Relaxed structures from a DFT study of these cases:
- Sn in place of one Si atom in the top plane of the Si-terminated IrSi(011) surface; axes b < a < c
- Sn in place of one Si atom 1.5 Å below the Si-terminated IrSi(011) surface; axes b < a < c
- Sn in place of one Si atom 2.7 Å below the Si-terminated IrSi(011) surface; axes b < a < c
- Sn in place of one Si atom 4.5 Å below the Si-terminated IrSi(011) surface; axes b < a < c

They can include metastable forms, forms that only their symmetry keeps from distorting, and reference structures, such as a clean host or a free molecule. Many lattices were held, and may come from another functional. Learned potentials proposed many of the starting structures, and made any amorphous part.

A slab (32 Ir, 31 Si and 1 Sn atoms), relaxed in rev-vdW-DF2 with the first 20 atoms held:
64
Lattice="9.0045 0 0 -2.1388 8.7468 0 0 0 24.1" pbc="T T F"
Si 1.628 0.965 5.5
Si 7.384 2.563 5.5
Si 5.061 5.339 5.5
Si 1.812 6.936 5.5
Ir 3.87 0.513 6.288
Ir 8.356 0.492 6.288
Ir 2.784 4.865 6.288
Ir 7.303 4.887 6.288
Ir 0.675 2.987 6.55
Ir 5.194 3.008 6.55
Ir -0.377 7.381 6.55
Ir 4.108 7.36 6.55
Si 6.166 0.937 7.338
Si 2.918 2.535 7.338
Si 0.594 5.311 7.338
Si 6.351 6.908 7.338
Si 2.835 0.018 8.418
Si 8.591 1.615 8.418
Si 6.268 4.391 8.418
Si 3.02 5.989 8.418
Ir -0.477 3.93 9.242
Ir 4 3.907 9.245
Ir -1.573 8.281 9.246
Ir 2.961 8.303 9.248
Ir 6.414 2.068 9.448
Ir 1.882 2.024 9.469
Ir 0.848 6.434 9.471
Ir 5.318 6.402 9.477
Si 4.15 1.594 10.208
Si 1.792 4.34 10.24
Si -1.425 5.964 10.222
Si 5.227 8.733 10.243
Si 0.713 0.725 11.336
Si 7.415 3.487 11.336
Si 4.154 5.117 11.333
Si 1.836 7.871 11.335
Ir 5.119 3.031 12.08
Ir -0.444 7.401 12.108
Ir 4.065 7.43 12.147
Ir 0.644 3.039 12.155
Ir 3 1.16 12.252
Ir 7.527 1.178 12.319
Ir 6.451 5.521 12.284
Ir 1.953 5.551 12.309
Si 2.926 3.468 13.108
Si 6.373 7.854 13.11
Si 5.23 0.727 13.153
Si -0.314 5.066 13.154
Si 5.393 4.166 14.237
Si -0.382 2.556 14.35
Si 3.004 6.874 14.288
Si -0.122 8.532 14.259
Ir 1.94 2.078 14.873
Ir 0.724 6.395 14.907
Ir 5.34 6.521 14.882
Ir 6.324 2.013 14.962
Ir 3.214 4.607 15.129
Ir 4.232 0.168 15.25
Ir 8.792 0.245 15.168
Ir 7.559 4.56 15.162
Si 4.136 2.535 15.812
Si -1.423 6.896 15.809
Si 4.361 8.488 15.79
Sn 0.874 4.096 16.504

A slab (32 Ir, 31 Si and 1 Sn atoms), relaxed in rev-vdW-DF2 with the first 20 atoms held:
64
Lattice="9.0045 0 0 -2.1388 8.7468 0 0 0 24.1" pbc="T T F"
Si 1.628 0.965 5.5
Si 7.384 2.563 5.5
Si 5.061 5.339 5.5
Si 1.812 6.936 5.5
Ir 3.87 0.513 6.288
Ir 8.356 0.492 6.288
Ir 2.784 4.865 6.288
Ir 7.303 4.887 6.288
Ir 0.675 2.987 6.55
Ir 5.194 3.008 6.55
Ir -0.377 7.381 6.55
Ir 4.108 7.36 6.55
Si 6.166 0.937 7.338
Si 2.918 2.535 7.338
Si 0.594 5.311 7.338
Si 6.351 6.908 7.338
Si 2.835 0.018 8.418
Si 8.591 1.615 8.418
Si 6.268 4.391 8.418
Si 3.02 5.989 8.418
Ir -0.484 3.935 9.239
Ir 4.003 3.894 9.24
Ir -1.574 8.277 9.228
Ir 2.945 8.305 9.27
Ir 1.874 2.022 9.431
Ir 6.402 2.059 9.461
Ir 0.849 6.433 9.457
Ir 5.314 6.393 9.462
Si 1.806 4.338 10.208
Si -1.418 5.991 10.249
Si 5.238 8.715 10.217
Si 4.106 1.585 10.252
Si 7.38 3.479 11.318
Si 4.162 5.075 11.336
Si 0.765 0.668 11.361
Si 1.833 7.838 11.368
Ir 0.641 3.025 12.028
Ir 5.12 2.996 12.11
Ir -0.427 7.325 12.145
Ir 4.093 7.404 12.114
Ir 3.003 1.105 12.306
Ir 7.547 1.146 12.28
Ir 1.966 5.522 12.292
Ir 6.436 5.5 12.292
Si 5.244 0.679 13.112
Si 2.871 3.396 13.142
Si -0.296 5.048 13.078
Si 6.436 7.875 13.141
Si -0.305 2.448 14.214
Si 5.418 4.169 14.233
Si 3.009 6.881 14.231
Ir 6.357 2.008 14.847
Ir 0.766 6.391 14.888
Ir 5.315 6.511 14.853
Ir 7.672 4.507 15.11
Ir 3.216 4.593 15.143
Ir 4.259 0.134 15.241
Ir 1.861 2.109 15.197
Ir 8.764 0.254 15.265
Si -1.433 6.86 15.503
Si 4.207 2.521 15.739
Si 0.907 4.166 15.789
Si 4.355 8.502 15.793
Sn -0.041 8.724 16.863

A slab (32 Ir, 31 Si and 1 Sn atoms), relaxed in rev-vdW-DF2 with the first 20 atoms held:
64
Lattice="9.0045 0 0 -2.1388 8.7468 0 0 0 24.1" pbc="T T F"
Si 1.628 0.965 5.5
Si 7.384 2.563 5.5
Si 5.061 5.339 5.5
Si 1.812 6.936 5.5
Ir 3.87 0.513 6.288
Ir 8.356 0.492 6.288
Ir 2.784 4.865 6.288
Ir 7.303 4.887 6.288
Ir 0.675 2.987 6.55
Ir 5.194 3.008 6.55
Ir -0.377 7.381 6.55
Ir 4.108 7.36 6.55
Si 6.166 0.937 7.338
Si 2.918 2.535 7.338
Si 0.594 5.311 7.338
Si 6.351 6.908 7.338
Si 2.835 0.018 8.418
Si 8.591 1.615 8.418
Si 6.268 4.391 8.418
Si 3.02 5.989 8.418
Ir -0.476 3.933 9.231
Ir -1.57 8.284 9.245
Ir 2.96 8.314 9.211
Ir 4.002 3.929 9.26
Ir 6.426 2.066 9.449
Ir 0.842 6.442 9.403
Ir 1.89 2.052 9.471
Ir 5.313 6.414 9.475
Si 4.173 1.599 10.191
Si -1.441 5.924 10.204
Si 1.798 4.393 10.297
Si 5.22 8.726 10.283
Si 0.767 0.73 11.337
Si 1.923 7.804 11.325
Si 7.48 3.451 11.362
Si 4.213 5.065 11.382
Ir -0.41 7.348 11.895
Ir 5.199 3.003 12.121
Ir 3.089 1.162 12.226
Ir 0.688 3.012 12.168
Ir 4.102 7.36 12.241
Ir 6.528 5.488 12.33
Ir 7.6 1.101 12.385
Ir 2.026 5.476 12.453
Si 6.437 7.782 13.201
Si 5.3 0.677 13.266
Si 3.007 3.393 13.26
Si -0.237 5.063 13.26
Sn 0.177 8.329 14.244
Si 5.665 3.991 14.309
Si -0.128 2.338 14.353
Si 3.246 6.699 14.427
Ir 5.603 6.313 15.038
Ir 6.608 1.862 15.092
Ir 2.154 2.01 15.194
Ir 8.968 0.077 15.337
Ir 3.48 4.443 15.326
Ir 7.88 4.362 15.345
Ir 1.059 6.133 15.32
Ir 4.577 0.003 15.484
Si 4.439 2.375 15.92
Si 1.128 3.901 16.003
Si -1.203 6.696 15.968
Si 4.639 8.289 15.953

A slab (32 Ir, 31 Si and 1 Sn atoms), relaxed in rev-vdW-DF2 with the first 20 atoms held:
64
Lattice="9.0045 0 0 -2.1388 8.7468 0 0 0 24.1" pbc="T T F"
Si 1.628 0.965 5.5
Si 7.384 2.563 5.5
Si 5.061 5.339 5.5
Si 1.812 6.936 5.5
Ir 3.87 0.513 6.288
Ir 8.356 0.492 6.288
Ir 2.784 4.865 6.288
Ir 7.303 4.887 6.288
Ir 0.675 2.987 6.55
Ir 5.194 3.008 6.55
Ir -0.377 7.381 6.55
Ir 4.108 7.36 6.55
Si 6.166 0.937 7.338
Si 2.918 2.535 7.338
Si 0.594 5.311 7.338
Si 6.351 6.908 7.338
Si 2.835 0.018 8.418
Si 8.591 1.615 8.418
Si 6.268 4.391 8.418
Si 3.02 5.989 8.418
Ir -0.482 3.928 9.243
Ir 3.999 3.916 9.224
Ir -1.584 8.284 9.214
Ir 2.946 8.312 9.211
Ir 6.393 2.071 9.445
Ir 5.314 6.408 9.444
Ir 1.905 2.007 9.455
Ir 0.836 6.432 9.476
Si 1.815 4.321 10.221
Si 4.149 1.599 10.284
Si -1.453 5.966 10.305
Si 5.236 8.727 10.271
Si 7.442 3.42 11.336
Si 1.968 7.794 11.329
Si 0.835 0.601 11.355
Si 4.294 5.004 11.35
Ir 0.645 2.967 12.017
Ir 5.291 2.914 12.216
Ir 1.994 5.553 12.236
Ir -0.344 7.318 12.23
Ir 4.192 7.3 12.191
Ir 3.171 0.967 12.368
Ir 7.665 1.019 12.389
Ir 6.572 5.418 12.443
Si 5.402 0.584 13.223
Si -0.174 4.973 13.192
Si 6.479 7.739 13.266
Sn 2.925 3.388 13.363
Si -0.069 2.311 14.322
Si 5.646 3.996 14.431
Si 3.282 6.627 14.369
Si 0.094 8.382 14.407
Ir 6.603 1.838 15.036
Ir 1.024 6.189 15.043
Ir 5.594 6.297 15.156
Ir 7.927 4.353 15.274
Ir 2.34 8.738 15.305
Ir 0.016 0.063 15.36
Ir 2.138 1.879 15.421
Ir 3.482 4.464 15.645
Si -1.155 6.702 15.903
Si 4.578 8.302 15.892
Si 4.458 2.321 16.005
Si 1.137 3.939 16.02

A slab (32 Ir, 31 Si and 1 Sn atoms), relaxed in rev-vdW-DF2 with the first 20 atoms held:
64
Lattice="9.0045 0 0 -2.1388 8.7468 0 0 0 24.1" pbc="T T F"
Si 1.628 0.965 5.5
Si 7.384 2.563 5.5
Si 5.061 5.339 5.5
Si 1.812 6.936 5.5
Ir 3.87 0.513 6.288
Ir 8.356 0.492 6.288
Ir 2.784 4.865 6.288
Ir 7.303 4.887 6.288
Ir 0.675 2.987 6.55
Ir 5.194 3.008 6.55
Ir -0.377 7.381 6.55
Ir 4.108 7.36 6.55
Si 6.166 0.937 7.338
Si 2.918 2.535 7.338
Si 0.594 5.311 7.338
Si 6.351 6.908 7.338
Si 2.835 0.018 8.418
Si 8.591 1.615 8.418
Si 6.268 4.391 8.418
Si 3.02 5.989 8.418
Ir -1.613 8.268 9.035
Ir -0.508 3.925 9.241
Ir 4.005 3.929 9.24
Ir 2.903 8.292 9.249
Ir 1.885 2.084 9.377
Ir 6.405 2.026 9.463
Ir 0.819 6.424 9.47
Ir 5.319 6.405 9.471
Si -1.419 5.954 10.341
Si 5.227 8.707 10.338
Si 4.113 1.572 10.368
Si 1.817 4.362 10.351
Sn 1.087 0.466 11.37
Si 7.672 3.285 11.394
Si 4.432 4.899 11.392
Si 2.125 7.637 11.42
Ir 5.412 2.849 12.249
Ir 4.351 7.194 12.29
Ir 0.864 2.903 12.36
Ir -0.041 7.066 12.435
Ir 7.762 0.946 12.521
Ir 2.286 5.283 12.504
Ir 6.755 5.313 12.475
Ir 3.439 0.903 12.595
Si 3.227 3.241 13.314
Si 5.605 0.482 13.381
Si -0.059 4.832 13.375
Si 6.618 7.591 13.351
Si 5.783 3.861 14.447
Si -0.058 2.207 14.493
Si 3.401 6.592 14.459
Si 0.209 8.276 14.514
Ir 2.267 1.847 15.161
Ir 1.12 6.104 15.157
Ir 5.709 6.185 15.188
Ir 6.71 1.723 15.254
Ir 3.556 4.335 15.394
Ir 2.44 8.636 15.428
Ir -2.012 8.694 15.413
Ir -1.014 4.255 15.459
Si 4.515 2.25 15.998
Si 1.264 3.834 16
Si -1.05 6.608 16.012
Si 4.693 8.172 16.026
